Relaxed crystal structures

HgZn3S4 (I-42m), relaxed in r2SCAN:
{"group": "I-42m", "cell": {"a": 5.525, "c": 11}, "sites": [["Hg", "2a", 0, 0, 0], ["Zn", "2b", 0, 0, 0.5], ["Zn", "4d", 0, 0.5, 0.25], ["S", "8i", 0.2669, 0.2669, 0.1323]]}

LiTl2ZnAlS4 (C222), relaxed in r2SCAN:
{"group": "C222", "cell": {"a": 5.373, "b": 13.405, "c": 5.495}, "sites": [["Zn", "2a", 0, 0, 0], ["Li", "2b", 0, 0.5, 0], ["Al", "2c", 0.5, 0, 0.5], ["Tl", "4k", 0.25, 0.25, 0.7492], ["S", "8l", 0.259, 0.0989, 0.2595]]}

Tl2Zn3S4 (C222), relaxed in r2SCAN:
{"group": "C222", "cell": {"a": 5.563, "b": 13.281, "c": 5.56}, "sites": [["Zn", "2a", 0, 0, 0], ["Zn", "2b", 0, 0.5, 0], ["Zn", "2c", 0.5, 0, 0.5], ["Tl", "4k", 0.25, 0.25, 0.7551], ["S", "8l", 0.2553, 0.1013, 0.2442]]}

NaZnInS3 (R3m), relaxed in r2SCAN:
{"group": "R3m", "cell": {"a": 3.814, "c": 29.344}, "sites": [["In", "3a", 0, 0, 0], ["Na", "3a", 0, 0, 0.2207], ["Zn", "3a", 0, 0, 0.4602], ["S", "3a", 0, 0, 0.3811], ["S", "3a", 0, 0, 0.8227], ["S", "3a", 0, 0, 0.6165]]}

NaZnInSeS2 (R3m), relaxed in r2SCAN:
{"group": "R3m", "cell": {"a": 3.864, "c": 29.906}, "sites": [["In", "3a", 0, 0, 0], ["Na", "3a", 0, 0, 0.2239], ["Zn", "3a", 0, 0, 0.466], ["Se", "3a", 0, 0, 0.3842], ["S", "3a", 0, 0, 0.8269], ["S", "3a", 0, 0, 0.6177]]}

LiZnInS3 (R3m), relaxed in r2SCAN:
{"group": "R3m", "cell": {"a": 3.772, "c": 28.049}, "sites": [["In", "3a", 0, 0, 0], ["Li", "3a", 0, 0, 0.2244], ["Zn", "3a", 0, 0, 0.4666], ["S", "3a", 0, 0, 0.3837], ["S", "3a", 0, 0, 0.8314], ["S", "3a", 0, 0, 0.6131]]}

Li3HgZn2In3S9 (Cm), relaxed in r2SCAN:
{"group": "Cm", "cell": {"a": 6.607, "b": 11.436, "c": 9.71, "beta": 103.02}, "sites": [["In", "2a", 0, 0, 0], ["In", "4b", 0.0064, 0.3314, 0.0003], ["S", "2a", 0.3841, 0, 0.1392], ["S", "4b", 0.3879, 0.3336, 0.1526], ["Hg", "2a", 0.474, 0, 0.4024], ["Zn", "4b", 0.4713, 0.3334, 0.3998], ["S", "2a", 0.8648, 0, 0.5042], ["S", "4b", 0.3264, 0.1789, 0.5031], ["Li", "2a", 0.2308, 0, 0.6771], ["Li", "4b", 0.2337, 0.3313, 0.6781], ["S", "2a", 0.6198, 0, 0.8409], ["S", "4b", 0.6183, 0.3325, 0.844]]}

Li3Hg2Zn7In3S15 (Cm), relaxed in r2SCAN:
{"group": "Cm", "cell": {"a": 6.644, "b": 11.517, "c": 15.926, "beta": 97.99}, "sites": [["In", "2a", 0, 0, 0], ["In", "4b", -0.0035, 0.3321, 0.0006], ["S", "2a", 0.6921, 0, 0.0838], ["S", "4b", 0.6947, 0.3339, 0.0913], ["Hg", "2a", 0.7505, 0, 0.2443], ["Zn", "4b", 0.7452, 0.3342, 0.2391], ["S", "2a", 0.4085, 0, 0.295], ["S", "4b", 0.9426, 0.1803, 0.2951], ["Zn", "2a", 0.4804, 0, 0.443], ["Zn", "4b", 0.4779, 0.3285, 0.443], ["S", "2a", 0.1551, 0, 0.4826], ["S", "4b", 0.1642, 0.3349, 0.4946], ["Hg", "2a", 0.2093, 0, 0.6412], ["Zn", "4b", 0.2127, 0.334, 0.6434], ["S", "2a", 0.8752, 0, 0.7051], ["S", "4b", 0.4104, 0.1782, 0.7033], ["Li", "2a", 0.5991, 0, 0.8074], ["Li", "4b", 0.5994, 0.3315, 0.8075], ["S", "2a", 0.2972, 0, 0.9056], ["S", "4b", 0.3011, 0.3318, 0.9074]]}

NaLi2Hg2Zn7In3S15 (Cm), relaxed in r2SCAN:
{"group": "Cm", "cell": {"a": 6.688, "b": 11.525, "c": 16.098, "beta": 98.56}, "sites": [["In", "2a", 0, 0, 0], ["In", "4b", -0.0048, 0.3321, 0.0004], ["S", "2a", 0.6931, 0, 0.0815], ["S", "4b", 0.6962, 0.3335, 0.0902], ["Hg", "2a", 0.7544, 0, 0.2418], ["Zn", "4b", 0.7498, 0.3338, 0.2366], ["S", "2a", 0.4145, 0, 0.2909], ["S", "4b", 0.949, 0.1799, 0.2914], ["Zn", "2a", 0.4898, 0, 0.4377], ["Zn", "4b", 0.4892, 0.329, 0.4383], ["S", "2a", 0.1678, 0, 0.4778], ["S", "4b", 0.176, 0.3352, 0.488], ["Hg", "2a", 0.2233, 0, 0.6362], ["Zn", "4b", 0.2245, 0.334, 0.6355], ["S", "2a", 0.893, 0, 0.6968], ["S", "4b", 0.426, 0.1808, 0.6939], ["Na", "2a", 0.5926, 0, 0.8025], ["Li", "4b", 0.5782, 0.3341, 0.8062], ["S", "2a", 0.2893, 0, 0.9069], ["S", "4b", 0.3032, 0.329, 0.908]]}

LiHgZn3InS6 (Pm), relaxed in r2SCAN:
{"group": "Pm", "cell": {"a": 6.677, "b": 7.721, "c": 19.142, "beta": 96.53}, "sites": [["In", "1a", 0, 0, 0], ["In", "1b", 0.0013, 0.5, 0.0017], ["In", "2c", 0.5019, 0.2511, 0.0003], ["S", "1a", 0.3578, 0, 0.0698], ["S", "1b", 0.3567, 0.5, 0.0747], ["S", "2c", 0.8596, 0.2485, 0.075], ["Hg", "1a", 0.3973, 0, 0.2032], ["Zn", "1b", 0.3935, 0.5, 0.1972], ["Zn", "2c", 0.8995, 0.2519, 0.1979], ["S", "1a", 0.7712, 0, 0.244], ["S", "1b", 0.7373, 0.5, 0.2325], ["S", "2c", 0.2363, 0.2687, 0.246], ["Hg", "1b", 0.7868, 0.5, 0.3655], ["Zn", "1a", 0.7895, 0, 0.3668], ["Zn", "2c", 0.2887, 0.2512, 0.3692], ["S", "1b", 0.1556, 0.5, 0.4153], ["S", "1a", 0.1323, 0, 0.4034], ["S", "2c", 0.6284, 0.2328, 0.4132], ["Hg", "1a", 0.1816, 0, 0.537], ["Zn", "1b", 0.1752, 0.5, 0.5379], ["Zn", "2c", 0.6806, 0.2479, 0.5364], ["S", "1a", 0.5511, 0, 0.5841], ["S", "1b", 0.5217, 0.5, 0.5694], ["S", "2c", 0.0172, 0.2653, 0.5835], ["Hg", "1b", 0.5698, 0.5, 0.7008], ["Zn", "1a", 0.5699, 0, 0.7066], ["Zn", "2c", 0.0691, 0.2487, 0.7065], ["S", "1b", 0.9403, 0.5, 0.7569], ["S", "1a", 0.9151, 0, 0.751], ["S", "2c", 0.4094, 0.2353, 0.7546], ["Li", "1a", 0.2807, 0, 0.8412], ["Li", "1b", 0.2808, 0.5, 0.8404], ["Li", "2c", 0.7887, 0.2449, 0.8397], ["S", "1a", 0.6456, 0, 0.9228], ["S", "1b", 0.6421, 0.5, 0.9238], ["S", "2c", 0.1412, 0.2516, 0.9232]]}

LiHgZn3InS6 (C2), relaxed in r2SCAN:
{"group": "C2", "cell": {"a": 5.523, "b": 16.674, "c": 5.592, "beta": 89.99}, "sites": [["Li", "2a", 0, 0, 0], ["In", "2b", 0, 0.5015, 0.5], ["Zn", "2a", 0, 0.6651, 0], ["Zn", "2b", 0, 0.1646, 0.5], ["Hg", "2a", 0, 0.3302, 0], ["Zn", "2b", 0, 0.8276, 0.5], ["S", "4c", 0.2431, 0.0869, 0.2407], ["S", "4c", 0.2641, 0.2421, 0.7364], ["S", "4c", 0.2736, 0.4154, 0.2622]]}

LiHgZn3InS6 (P1), relaxed in r2SCAN:
{"group": "P1", "cell": {"a": 7.846, "b": 11.729, "c": 6.435, "alpha": 89.95, "beta": 90.01, "gamma": 119.56}, "sites": [["Li", "1a", 0.1667, 0.2222, 0], ["In", "1a", 0.6607, 0.2199, -0.0034], ["In", "1a", 0.3383, 0.4457, 0.4999], ["Li", "1a", 0.8379, 0.4452, 0.496], ["Hg", "1a", 0.1754, 0.5659, 0.0032], ["Zn", "1a", 0.6739, 0.5626, -0.0008], ["Zn", "1a", 0.3515, 0.7927, 0.4974], ["Hg", "1a", 0.8427, 0.7839, 0.5048], ["Zn", "1a", 0.1772, 0.8955, -0.0042], ["Zn", "1a", 0.6739, 0.8972, -0.004], ["Zn", "1a", 0.3369, 0.1126, 0.4957], ["Zn", "1a", 0.8322, 0.1131, 0.4973], ["S", "1a", 0.1594, 0.2151, 0.3768], ["S", "1a", 0.6652, 0.2214, 0.3824], ["S", "1a", 0.3528, 0.4454, 0.8832], ["S", "1a", 0.8246, 0.4486, 0.8681], ["S", "1a", 0.1757, 0.5718, 0.399], ["S", "1a", 0.6728, 0.5517, 0.3597], ["S", "1a", 0.3542, 0.7991, 0.862], ["S", "1a", 0.8426, 0.7843, 0.9003], ["S", "1a", 0.1917, 0.9, 0.3607], ["S", "1a", 0.6673, 0.9016, 0.3608], ["S", "1a", 0.3224, 0.1073, 0.8604], ["S", "1a", 0.8394, 0.1108, 0.8621]]}
